Relaxed structures: amorphous SiO2/HfO2 with an oxide layer of 75% Pa and 25% Sc

Each slab has the added oxide between SiO2 below and HfO2 above. Learned potentials melted, quenched and relaxed it. DFT then relaxed only its middle, for up to 12 steps.

A slab (Hf24O114Pa6Sc2Si24), relaxed in r2SCAN:
170
Lattice="10.5 0 0 0 10.5 0 0 0 29" pbc="T T F"
O 6.755 5.609 5.171
O 3.919 6.022 5.161
O 9.316 6.219 5.178
O 10.026 8.776 5.177
O 8.464 3.611 5.345
O 1.366 6.71 5.344
O 8.96 0.891 5.56
Si 8.218 5.173 5.744
Si 10.4 7.28 5.745
Si 5.292 5.45 5.844
O 2.693 2.35 5.858
O 5.055 3.831 5.912
O 0.951 0.298 6.025
Si 9.948 10.167 6.028
Si 2.692 6.386 6.195
Si 8.991 2.382 6.264
Si 4.161 2.634 6.53
O 0.071 2.704 6.537
O 4.995 1.237 6.552
Si 1.38 1.749 6.623
O 3.12 7.67 7.089
O 5.401 6.365 7.211
O 5.299 9.043 7.164
O 2.547 5.173 7.288
O 8.339 5.241 7.363
O 10.437 7.407 7.376
O 9.418 9.768 7.526
O 8.08 2.36 7.618
Si 5.199 0.071 7.678
Si 4.609 7.704 7.747
O 3.86 3.095 8.052
O 1.715 1.569 8.187
O 6.625 0.3 8.386
Si 9.597 8.398 8.376
Si 3.162 4.442 8.616
O 8.208 7.57 8.645
O 3.906 0.121 8.657
Si 8.342 5.941 8.804
Si 7.321 1.721 8.889
Si 2.684 0.96 9.333
O 6.284 2.871 9.368
O 4.481 5.029 9.355
O 4.547 7.897 9.369
O 7.009 5.439 9.577
O 1.998 4.337 9.689
O 9.56 5.445 9.743
O 10.463 8.479 9.714
Si 5.867 4.356 9.949
O 8.336 1.343 10.111
O 1.464 0.372 10.279
O 3.576 1.68 10.545
Si 4.583 8.234 10.942
Si 1.74 4.195 11.29
Si 9.97 8.455 11.256
O 8.722 9.473 11.308
O 0.967 2.792 11.384
Si 9.65 5.566 11.369
Si 8.643 0.581 11.502
O 5.634 4.262 11.52
O 6.066 8.534 11.543
O 3.801 9.634 11.469
Si 1.053 1.22 11.626
O 0.702 5.356 11.743
O 3.871 7.094 11.842
O 9.285 7.09 11.759
Si 3.724 0.766 11.899
O 0.79 8.748 12.135
O 10.08 0.903 12.163
O 2.996 4.292 12.236
O 8.661 4.61 12.198
O 7.492 0.713 12.603
O 2.276 0.864 12.665
O 4.949 1.096 12.867
Hf 4.603 5.273 12.893
Pa 6.281 9.629 13.343
O 6.511 5.742 13.479
Pa 2.308 8.295 13.524
Si 7.785 4.757 13.576
O 7.364 3.306 14.104
O 3.594 6.634 14.286
O 4.067 9.394 14.339
Sc 5.793 2.304 14.549
O 4.582 3.99 14.583
O 0.822 7.336 14.626
O 8.768 5.546 14.694
O 6.343 7.97 14.761
O 1.448 9.929 14.799
O 6.373 0.324 15.005
O 8.714 9.125 15.114
O 1.621 4.3 15.352
O 3.728 1.701 15.621
Pa 8.087 7.065 15.928
Hf 3.174 10.362 15.999
Hf 3.277 3.598 16.091
Pa 4.692 7.197 16.12
Hf 10.39 9.582 16.087
O 2.863 8.205 16.288
Pa 1.282 6.091 16.361
O 6.382 5.827 16.552
O 6.718 2.186 16.732
O 3.359 5.609 16.73
Hf 7.122 0.082 16.889
O 10.076 7.853 17.023
O 6.912 8.431 17.238
O 1.51 0.041 17.263
O 10.317 5.015 17.341
O 4.821 10.258 17.299
O 9.147 0.089 17.387
O 4.66 3.675 17.752
O 1.981 3.503 18.099
Pa 6.748 3.687 18.24
O 8.312 6.352 18.261
O 4.738 7.225 18.33
O 1.506 7.08 18.462
O 8.643 3.165 18.663
O 6.983 0.391 18.837
Hf 0.084 3.735 18.902
Hf 9.988 7.219 19.122
Hf 6.707 7.331 19.09
Hf 1.642 0.16 19.236
Hf 4.895 0.178 19.29
O 3.178 1.442 19.379
Hf 3.611 3.466 19.45
O 3.128 9.329 19.495
Sc 8.826 10.408 19.519
Hf 3.183 7.211 19.551
O 8.364 8.515 19.569
O 6.194 5.358 19.718
O 0.396 1.767 19.761
O 5.558 2.258 19.758
O 0.311 9.154 19.784
O 3.078 5.303 19.92
O 0.14 5.428 19.914
O 5.729 8.934 19.944
O 4.376 0.188 21.466
O 9.627 0.193 21.464
O 4.38 3.688 21.467
O 9.63 3.694 21.465
O 4.382 7.194 21.469
O 9.633 7.186 21.467
O 1.651 0.187 21.66
O 6.901 0.189 21.663
O 1.655 3.688 21.662
O 6.905 3.689 21.661
O 1.66 7.187 21.66
O 6.907 7.186 21.662
Hf 0.537 1.938 21.947
Hf 0.54 8.936 21.947
Hf 5.787 1.939 21.95
Hf 0.539 5.439 21.951
Hf 5.791 5.438 21.951
Hf 5.788 8.937 21.951
Hf 3.122 0.186 23.049
Hf 8.372 0.189 23.048
Hf 8.374 3.688 23.05
Hf 3.123 3.686 23.05
Hf 3.126 7.187 23.052
Hf 8.376 7.187 23.051
O 4.414 1.937 23.419
O 9.664 1.941 23.416
O 4.417 5.435 23.42
O 9.668 5.438 23.422
O 4.417 8.939 23.424
O 9.666 8.94 23.415
O 1.973 1.936 23.477
O 7.224 1.94 23.478
O 1.976 5.438 23.48
O 7.227 5.438 23.48
O 1.975 8.936 23.476
O 7.226 8.937 23.477

A slab (Hf24O114Pa6Sc2Si24), relaxed in r2SCAN:
170
Lattice="10.5 0 0 0 10.5 0 0 0 30" pbc="T T F"
O 10.09 9.16 5.441
O 9.346 1.275 5.525
O 10.116 6.56 5.511
O 9.196 4.045 5.657
O 2.081 8.043 5.75
Si 0.441 7.893 6.022
O 7.469 5.895 6.191
Si 9.2 10.285 6.217
Si 9.087 5.543 6.302
O 4.703 9.292 6.341
O 7.614 9.796 6.313
Si 9.341 2.633 6.446
O 5.853 1.203 6.507
O 4.55 5.86 6.498
Si 3.198 8.731 6.823
Si 6.062 10.117 6.852
O 5.995 3.833 6.968
Si 6.083 5.442 6.964
O 0.166 2.857 7.348
O 8.076 2.392 7.426
O 2.293 9.936 7.417
Si 6.465 2.39 7.45
O 10.027 10.475 7.622
Si 3.392 6.002 7.699
O 0.282 7.858 7.664
O 1.754 5.787 7.765
O 9.614 5.577 7.879
O 3.493 7.612 7.975
Si 1.002 10.329 8.316
O 6.267 6.156 8.407
Si 0.398 6.431 8.474
O 6.15 9.936 8.469
O 3.85 4.76 8.668
O 1.461 1.271 8.898
Si 0.568 2.601 8.89
O 6.029 2.026 8.968
O 1.431 3.805 9.538
O 0.947 9.382 9.599
Si 6.164 0.577 9.69
O 9.706 2.233 9.657
Si 2.989 4.097 9.961
Si 6.457 5.989 10.008
O 0.544 6.808 10.018
O 6.742 4.404 10.277
O 7.641 0.577 10.421
Si 1.321 8.156 10.536
O 3.54 2.701 10.565
O 7.753 6.764 10.64
O 2.882 7.798 10.648
O 4.9 0.462 10.742
Si 8.947 1.478 10.858
O 5.196 6.568 10.872
O 2.994 5.226 11.125
O 2.244 0.496 11.5
Si 3.67 1.332 11.451
Si 3.699 6.658 11.49
O 10.029 0.576 11.67
O 8.464 2.742 11.729
Si 7.205 3.753 11.702
O 0.82 8.737 11.97
Si 8.203 6.449 12.184
Si 0.899 10.383 12.185
O 6.001 2.909 12.301
O 9.823 6.311 12.304
O 7.585 5.013 12.637
O 3.908 1.587 13.049
O 3.453 7.022 13.055
O 7.638 7.517 13.241
O 1.593 4.255 13.352
Pa 0.723 6.091 13.821
O 1.014 10.474 13.808
Hf 5.589 2.269 14.091
O 4.688 3.968 14.682
O 1.398 8.047 14.711
O 5.617 8.788 14.663
O 9.406 9.06 14.738
Si 0.456 9.407 14.939
O 7.26 1.979 15.04
Pa 2.587 3.316 14.962
O 9.457 6.117 14.998
Pa 3.729 8.406 15.016
Pa 7.74 7.803 15.327
O 4.307 1.457 15.648
O 1.172 2.19 15.62
O 1.17 5.201 15.723
O 6.948 5.796 15.787
O 3.977 6.485 15.75
O 0.88 9.849 16.391
Pa 5.239 5.116 16.647
Hf 7.891 2.122 16.933
O 3.311 3.945 16.947
Hf 9.961 5.58 16.955
O 3.496 8.877 17.006
O 9.196 0.723 17.073
O 9.317 3.624 17.054
O 9.264 7.505 17.133
O 6.543 8.123 17.073
Sc 0.572 1.148 17.204
Si 4.906 1.588 17.163
O 5.809 3.017 17.163
O 6.173 0.607 17.505
O 3.658 1.459 18.213
Sc 9.952 8.876 18.478
O 1.158 7.771 18.609
Hf 6.364 9.289 18.616
O 0.71 5.155 18.689
O 8.444 5.354 18.706
O 4.495 5.482 18.718
O 0.887 2.523 18.814
O 1.01 10.385 18.842
Hf 2.666 9.121 18.883
O 8.009 2.38 19.04
O 8.186 9.834 19.108
Pa 3.046 3.658 19.187
Hf 9.635 3.689 19.324
O 4.568 9.747 19.314
O 4.854 2.898 19.842
O 6.359 7.618 19.913
Hf 1.007 6.529 20.226
O 2.996 7.606 20.24
O 9.695 7.569 20.173
Hf 8.231 0.925 20.446
Hf 4.41 1.022 20.431
Hf 8.041 6.363 20.373
Hf 0.961 1.155 20.489
Hf 4.721 6.477 20.45
O 6.32 0.272 20.84
O 2.647 2.315 20.751
O 9.786 2.343 20.817
O 2.746 5.14 20.799
O 2.675 10.329 20.834
O 9.779 5.081 20.897
O 6.331 5.267 20.951
O 9.883 10.332 20.953
O 1.039 1.061 22.549
O 1.034 6.309 22.546
O 4.55 6.306 22.548
O 8.038 6.311 22.549
O 4.551 1.056 22.553
O 8.051 1.06 22.551
O 1.04 3.785 22.74
O 4.542 3.78 22.737
O 8.04 3.784 22.742
O 1.045 9.036 22.735
O 4.547 9.033 22.741
O 8.046 9.034 22.746
Hf 2.791 4.899 23.027
Hf 6.291 4.903 23.032
Hf 9.789 4.903 23.03
Hf 2.796 10.152 23.032
Hf 6.298 10.151 23.035
Hf 9.795 10.155 23.033
Hf 1.04 2.318 24.131
Hf 4.543 2.318 24.132
Hf 8.043 2.318 24.132
Hf 1.042 7.569 24.126
Hf 4.545 7.565 24.129
Hf 8.044 7.566 24.133
O 2.793 1.027 24.5
O 6.299 1.028 24.504
O 9.796 1.027 24.506
O 2.792 6.276 24.491
O 6.293 6.276 24.505
O 9.789 6.277 24.502
O 2.792 3.467 24.557
O 6.289 3.469 24.561
O 9.79 3.47 24.559
O 2.793 8.716 24.558
O 6.293 8.718 24.563
O 9.798 8.719 24.559

A slab (Hf24O114Pa6Sc2Si24), relaxed in r2SCAN:
170
Lattice="10.5 0 0 0 10.5 0 0 0 29" pbc="T T F"
O 8.869 8.301 5.027
O 10.175 5.834 5.149
O 0.759 0.532 5.285
O 0.396 3.266 5.33
O 6.502 7.397 5.275
O 6.655 10.052 5.277
O 6.299 2.237 5.414
O 8.28 4 5.429
O 0.887 8.255 5.589
Si 10.03 7.358 5.715
Si 7.415 8.677 5.672
Si 9.808 4.388 5.823
O 5.803 4.938 5.827
Si 6.811 3.659 6.021
Si 0.844 1.93 6.135
Si 6.358 0.833 6.259
Si 0.954 9.727 6.271
Si 6.037 6.415 6.47
O 2.39 1.992 6.698
O 2.43 9.941 6.939
O 4.859 0.7 6.975
O 4.779 7.23 7.112
O 7.738 0.859 7.157
O 10.222 1.77 7.335
O 9.678 7.114 7.278
O 7.6 8.695 7.314
O 10.159 9.803 7.293
Si 3.263 0.778 7.409
O 9.866 4.404 7.438
O 6.827 3.411 7.617
O 7.197 6.24 7.628
Si 9.21 0.554 7.804
Si 8.287 7.394 8.047
O 2.878 5.903 8.179
O 1.565 3.639 8.444
O 4.265 3.652 8.436
Si 0.016 3.43 8.474
Si 3.914 7.117 8.455
Si 2.929 4.439 8.925
O 3.089 0.96 8.965
Si 5.817 3.417 8.955
O 3.117 8.349 9.119
O 9.316 0.597 9.405
O 5.011 6.772 9.59
O 8.518 7.657 9.575
O 9.673 3.087 9.756
O 5.843 2.096 9.895
O 6.274 4.599 9.932
Si 2.505 0.872 10.465
Si 9.974 1.626 10.502
O 2.855 4.385 10.506
O 1.096 1.7 10.564
Si 5.761 5.916 10.73
Si 2.619 8.449 10.687
O 1.921 9.903 10.764
O 1.558 7.267 10.983
Si 8.402 7.386 11.196
O 3.732 1.401 11.356
O 7.048 6.54 11.399
Si 5.371 1.748 11.468
O 9.643 6.385 11.548
O 3.791 8.481 11.78
O 9.257 1.486 11.887
O 4.742 5.665 11.943
O 6.237 0.583 12.066
O 8.315 8.705 12.058
Si 0.611 6.619 12.176
O 5.408 3.08 12.454
Pa 3.269 4.341 12.664
O 1.302 5.315 12.842
Sc 7.144 9.726 13.289
O 0.432 7.74 13.364
Si 3.903 8.754 13.399
Si 9.167 1.969 13.454
O 2.67 2.661 13.48
O 8.328 3.325 13.534
O 5.408 8.949 13.814
O 2.816 9.862 13.916
O 0.171 2.173 14.013
Hf 6.495 3.921 14.1
O 3.302 7.364 14.137
O 8.381 0.769 14.226
Sc 1.89 1.091 14.546
O 4.499 4.678 14.532
O 7.096 5.707 14.57
O 7.875 8.861 15.063
Pa 1.209 8.019 15.234
O 0.575 10.134 15.254
O 9.716 5.541 15.669
O 6.362 3.051 15.816
Pa 0.291 3.899 15.85
Hf 8.009 6.997 15.788
O 2.159 5.681 15.89
Pa 4.173 6.244 15.933
O 2.085 2.437 16.174
Pa 9.125 0.01 16.263
O 9.716 2.387 16.45
O 5.978 7.335 16.414
O 9.836 8.056 16.363
O 2.742 8.245 16.565
O 7.722 1.11 17.662
O 4.382 4.316 17.822
O 4.474 1.615 17.943
O 8.014 6.75 17.906
O 10.229 10.07 17.864
Pa 6.384 2.746 17.97
Hf 2.895 2.889 17.974
O 7.767 9.19 17.998
O 0.977 3.906 18.122
O 7.939 4.088 18.152
O 4.245 6.816 18.166
O 4.489 9.36 18.174
O 0.966 7.207 18.33
Hf 6.096 8.066 18.369
Hf 9.588 8.085 18.519
Hf 2.752 8.14 18.693
O 2.297 1.495 19.275
Hf 7.89 0.127 19.588
Hf 4.42 0.277 19.598
Hf 7.875 5.418 19.599
Hf 4.412 5.384 19.679
Hf 0.934 5.53 19.65
O 6.18 6.605 19.738
O 6.21 1.389 19.763
O 9.393 1.407 19.866
Hf 0.514 2.278 19.876
O 9.626 6.472 19.853
O 2.673 4.038 20.037
O 2.689 6.588 20.047
O 6.077 4.125 20.06
O 2.81 9.449 20.118
O 6.117 9.373 20.085
O 9.95 4.01 20.186
O 9.323 9.176 20.152
O 0.882 0.088 21.762
O 4.386 0.084 21.761
O 7.89 0.087 21.766
O 0.886 5.339 21.774
O 4.388 5.334 21.771
O 7.893 5.337 21.77
O 0.889 2.812 21.97
O 4.386 2.808 21.96
O 7.891 2.81 21.965
O 0.89 8.059 21.962
O 4.391 8.057 21.956
O 7.894 8.059 21.959
Hf 2.64 9.174 22.241
Hf 6.142 9.175 22.245
Hf 9.641 9.178 22.248
Hf 2.639 3.926 22.257
Hf 6.138 3.925 22.251
Hf 9.64 3.928 22.258
Hf 4.386 1.336 23.347
Hf 0.887 1.336 23.352
Hf 7.888 1.339 23.352
Hf 0.891 6.593 23.357
Hf 4.392 6.59 23.352
Hf 7.893 6.591 23.352
O 2.636 0.043 23.713
O 6.138 0.043 23.718
O 9.638 0.046 23.722
O 2.64 5.297 23.728
O 6.143 5.295 23.722
O 9.64 5.298 23.732
O 2.64 2.485 23.785
O 6.135 2.485 23.775
O 9.637 2.487 23.784
O 2.643 7.74 23.775
O 6.142 7.737 23.773
O 9.642 7.742 23.78

A slab (Hf24O114Pa6Sc2Si24), relaxed in r2SCAN:
170
Lattice="10.5 0 0 0 10.5 0 0 0 29" pbc="T T F"
O 4.819 0.511 5.127
O 2.461 5.691 5.29
O 5.513 8.206 5.279
O 7.657 6.452 5.432
O 1.726 8.403 5.394
O 7.354 10.024 5.394
O 10.147 10.12 5.367
O 2.208 0.648 5.455
O 3.628 3.132 5.481
O 5.112 5.533 5.467
O 10.402 6.494 5.66
Si 5.764 9.775 5.722
Si 3.611 1.467 5.803
Si 3.704 4.766 5.893
Si 6.106 6.777 5.87
Si 1.471 6.856 5.928
Si 1.202 9.896 5.873
Si 8.765 9.824 6.211
Si 8.962 6.721 6.402
O 8.879 8.307 6.807
O 5.441 9.821 7.329
O 8.666 0.412 7.401
O 3.866 1.414 7.404
O 8.414 3.063 7.549
O 3.632 4.993 7.514
O 1.766 6.825 7.537
O 6.324 6.992 7.476
O 1.096 9.805 7.478
O 8.94 5.704 7.682
Si 5.03 0.634 8.22
Si 7.987 1.631 8.198
O 6.371 1.542 8.271
Si 3.048 6.274 8.358
Si 8.961 4.293 8.479
O 4.09 7.516 8.557
O 0.04 3.918 8.839
Si 5.684 7.439 8.892
Si 0.872 10.249 8.988
O 0.848 1.377 9.072
O 9.937 9.585 9.403
O 4.411 0.355 9.708
O 8.508 1.319 9.745
Si 0.934 2.862 9.72
O 7.824 4.35 9.656
O 6.305 8.716 9.7
O 2.858 5.715 9.846
O 2.519 3.181 9.892
O 5.959 6.231 9.916
O 2.072 9.637 9.889
O 5.037 3.909 10.15
Si 6.428 4.77 10.409
Si 3.482 4.333 10.515
Si 9.087 10.453 10.473
Si 3.412 10.014 10.705
O 0.328 2.988 11.182
O 4.31 8.724 11.175
Si 6.156 9.044 11.345
O 7.83 9.821 11.33
O 10.259 0.238 11.564
O 6.754 4.809 11.979
O 2.882 0.147 12.142
O 3.388 4.808 12.053
O 6.291 7.739 12.325
O 1.749 7.557 12.405
O 5.754 10.323 12.403
O 8.806 2.568 12.689
Si 10.374 3.058 12.702
Pa 3.621 6.927 12.694
O 9.063 6.764 12.994
Hf 0.956 10.386 13.121
Pa 7.62 0.923 13.261
O 0.265 4.428 13.417
O 0.742 1.891 13.532
Pa 7.212 6.168 13.589
Sc 0.355 6.425 13.669
Sc 4.29 0.165 13.942
O 9.429 10.402 13.914
O 4.926 5.947 14.041
O 5.837 1.605 14.297
O 3.82 8.686 14.288
O 0.695 8.816 14.499
O 2.499 6.421 14.624
O 2.39 0.365 14.76
O 7.942 4.539 14.751
O 3.381 3.204 15.042
O 8.302 1.959 15.176
O 7.269 10.168 15.164
O 7.653 7.363 15.375
Pa 1.68 2.29 15.659
O 0.099 6.373 15.712
Si 8.454 3.457 15.77
Hf 3.785 5.094 15.764
Pa 2.298 8.338 15.821
Pa 9.291 9.877 16.005
O 0.167 0.928 16.23
O 9.995 3.751 16.186
Hf 6.497 1.285 16.31
O 5.685 5.092 16.304
O 4.686 0.407 16.426
O 1.797 4.471 16.606
Si 0.304 5.129 16.682
Si 7.286 7.297 16.931
O 7.499 3.208 17.094
O 0.631 8.778 17.134
O 3.202 6.678 17.204
O 5.806 7.824 17.257
O 8.086 0.577 17.458
O 8.354 8.427 17.524
O 2.291 1.763 17.727
O 7.657 5.925 17.774
O 3.028 9.246 17.808
O 3.981 4.082 17.871
Hf 5.957 4.462 18.126
O 10.477 5.395 18.235
Hf 4.106 0.661 18.337
O 5.761 2 18.28
Hf 4.49 7.979 18.679
O 9.852 2.552 18.808
Hf 2.979 5.338 19.043
Hf 7.987 2.044 19.05
Hf 1.239 8.957 19.08
O 4.917 5.995 19.197
O 5.124 9.762 19.194
O 10.277 10.356 19.232
Hf 1.08 1.93 19.354
Hf 8.952 5.967 19.423
Hf 8.602 9.18 19.443
O 10.133 7.677 19.555
O 7.469 3.971 19.706
O 2.444 7.313 19.694
O 2.249 0.249 19.815
O 1.97 3.717 19.827
O 7.559 0.308 19.945
O 7.578 7.404 19.9
O 3.536 2.033 21.486
O 8.788 2.034 21.504
O 3.531 5.532 21.485
O 8.783 5.537 21.503
O 3.537 9.046 21.487
O 8.792 9.043 21.504
O 1.006 2.034 21.69
O 6.262 2.036 21.696
O 1.003 5.533 21.687
O 6.258 5.538 21.69
O 1.009 9.035 21.692
O 6.263 9.039 21.695
Hf 2.123 0.286 21.972
Hf 7.378 0.287 21.989
Hf 2.119 3.784 21.97
Hf 7.373 3.786 21.986
Hf 2.118 7.284 21.968
Hf 7.373 7.287 21.987
Hf 4.783 2.035 23.077
Hf 10.04 2.031 23.087
Hf 4.782 5.535 23.074
Hf 10.037 5.532 23.086
Hf 4.785 9.039 23.075
Hf 10.042 9.034 23.087
O 3.492 0.29 23.448
O 3.488 3.787 23.443
O 3.489 7.288 23.437
O 0.689 0.283 23.507
O 5.932 0.286 23.509
O 8.746 0.286 23.465
O 0.685 3.783 23.504
O 5.928 3.788 23.504
O 8.742 3.785 23.46
O 0.685 7.28 23.502
O 5.928 7.286 23.505
O 8.743 7.286 23.46

A slab (Hf24O114Pa6Sc2Si24), relaxed in r2SCAN:
170
Lattice="10.5 0 0 0 10.5 0 0 0 30" pbc="T T F"
O 3.666 2.724 5.528
O 3.032 5.545 5.451
O 1.016 7.548 5.485
O 10.329 9.98 5.676
O 8.821 7.913 5.752
O 4.324 0.111 5.912
O 6.169 8.656 5.876
O 1.853 0.997 6.059
O 6.963 6.157 6.116
Si 2.386 6.914 6.133
O 3.54 8.05 6.114
O 9.912 2.078 6.172
Si 3.625 4.202 6.217
Si 10.304 8.427 6.154
Si 3.38 1.358 6.379
Si 7.364 7.682 6.42
Si 0.332 0.782 6.495
Si 4.714 9.126 6.457
O 7.902 3.769 6.604
O 5.187 4.408 6.585
O 10.488 4.592 6.896
Si 9.413 3.357 7.04
Si 6.7 4.818 6.962
O 2.556 3.998 7.441
O 1.871 6.428 7.617
O 10.494 8.426 7.785
Si 1.29 4.928 7.852
O 3.558 1.579 7.986
O 7.48 7.823 8.019
O 0.295 0.471 8.098
O 4.841 9.188 8.058
O 9.469 2.91 8.6
O 6.757 5.049 8.573
Si 10.331 9.633 8.874
O 4.723 3.605 9.2
Si 3.377 2.529 9.291
O 0.692 4.824 9.334
O 1.712 2.585 9.372
O 8.813 9.589 9.427
Si 7.901 8.244 9.498
Si 0.268 3.275 9.64
Si 5.525 4.908 9.64
O 4.471 6.133 9.694
Si 5.165 9.268 9.655
O 0.843 9.463 10.076
O 5.34 0.289 10.172
O 6.511 8.562 10.191
O 8.612 7.079 10.377
O 2.002 7.122 10.515
O 4.052 8.523 10.52
O 3.567 1.93 10.805
Si 3.596 6.988 10.783
O 6.15 4.696 11.111
O 10.462 3.209 11.215
Si 1.291 8.417 11.211
Si 4.776 1.089 11.46
Si 9.135 7.068 11.917
O 5.892 2.124 12.048
O 8.112 3.217 12.022
O 0.024 7.841 12.015
Si 6.565 3.581 12.178
O 2.179 9.244 12.224
O 3.724 6.351 12.254
Si 9.541 3.851 12.372
O 9.429 5.511 12.413
O 4.497 0.217 12.793
O 8.165 7.794 12.963
O 6.279 4.13 13.66
Sc 2.81 10.02 13.813
O 9.948 3.557 13.899
O 2.836 3.947 13.937
Hf 3.124 5.878 14.088
O 1.953 1.408 14.496
O 1.177 6.218 14.53
O 3.085 8.023 14.616
O 6.099 8.975 14.561
O 0.898 9.631 14.619
Pa 5.965 0.696 14.733
O 4.508 2.154 14.684
O 5.171 6.296 14.708
Si 2.969 2.635 14.861
Si 6.37 5.206 14.859
Hf 9.859 5.426 14.888
O 7.796 5.968 14.877
Hf 8.013 8.276 14.889
O 8.501 10.257 14.888
Pa 10.434 0.684 15.574
O 9.71 7.402 15.593
O 4.269 10.185 15.648
Sc 1.147 8.003 15.742
Pa 4.604 8.107 16.098
O 6.185 4.411 16.249
O 6.703 1.607 16.326
O 3.265 5.825 16.343
O 2.736 2.992 16.42
O 10.047 4.546 16.561
O 6.867 8.279 16.848
O 10.476 9.507 16.94
O 0.152 1.955 17.08
O 2.694 8.426 17.148
Hf 3.21 4.399 17.636
Pa 6.63 3.366 18.028
O 8.454 2.317 18.34
O 4.812 2.355 18.282
Hf 10.079 3.632 18.289
O 4.838 7.596 18.521
O 4.929 4.898 18.634
O 1.465 4.671 18.663
O 8.361 4.807 18.66
O 4.8 10.068 18.747
O 8.421 10.262 18.709
Pa 6.75 8.84 18.919
Hf 10.231 9.139 18.883
O 1.51 10.279 18.884
Hf 3.055 8.822 19.108
O 8.759 7.7 19.202
O 1.056 7.665 19.255
Hf 8.45 1.181 20.148
Pa 4.743 1.266 20.125
O 2.905 2.269 20.121
O 6.683 2.264 20.093
O 10.273 2.293 20.055
Hf 4.889 6.14 20.232
Hf 1.543 5.991 20.297
Hf 8.266 6.021 20.27
Hf 1.359 1.086 20.358
O 6.581 7.369 20.433
O 3.204 7.358 20.455
O 10.147 5.23 20.711
O 10.101 10.221 20.719
O 6.7 10.255 20.687
O 3.205 4.926 20.798
O 6.609 4.921 20.778
O 3.139 10.213 20.787
O 1.392 0.887 22.406
O 4.899 0.889 22.401
O 8.402 0.883 22.41
O 1.388 6.134 22.407
O 4.897 6.134 22.403
O 8.394 6.133 22.406
O 1.392 3.61 22.595
O 4.895 3.612 22.596
O 8.393 3.606 22.596
O 1.397 8.862 22.598
O 4.9 8.864 22.586
O 8.402 8.859 22.598
Hf 3.143 4.73 22.888
Hf 6.646 4.73 22.89
Hf 10.142 4.729 22.888
Hf 3.149 9.981 22.884
Hf 6.653 9.982 22.885
Hf 10.149 9.982 22.896
Hf 1.395 2.145 23.987
Hf 4.896 2.147 23.985
Hf 8.395 2.145 23.991
Hf 1.393 7.396 23.987
Hf 4.896 7.399 23.98
Hf 8.395 7.394 23.988
O 3.151 0.857 24.352
O 6.647 0.858 24.354
O 10.15 0.856 24.367
O 3.144 3.298 24.415
O 6.644 3.299 24.42
O 10.143 3.297 24.416
O 3.144 6.109 24.352
O 6.647 6.108 24.359
O 10.143 6.105 24.359
O 3.15 8.548 24.409
O 6.644 8.549 24.41
O 10.146 8.547 24.423
